Relaxed crystal structures

Ag2PtI6 (P-31m), relaxed in r2SCAN+D4:
{"group": "P-31m", "cell": {"a": 7.292, "c": 6.884}, "sites": [["Ag", "2c", "1/3", "2/3", 0], ["Pt", "1a", 0, 0, 0], ["I", "6k", 0.299, 0, 0.2306]]}

AgI (P42/ncm), relaxed in r2SCAN+D4:
{"group": "P4_2/ncm", "origin": 2, "cell": {"a": 4.362, "c": 14.435}, "sites": [["Ag", "4d", 0, 0, 0], ["I", "4e", 0.25, 0.25, 0.1499]]}

AgI (P63/mmc), relaxed in r2SCAN+D4:
{"group": "P6_3/mmc", "cell": {"a": 7.558, "c": 8.455}, "sites": [["Ag", "6h", 0.2069, 0.4138, 0.25], ["I", "4f", "1/3", "2/3", 0.5256], ["I", "2b", 0, 0, 0.25]]}
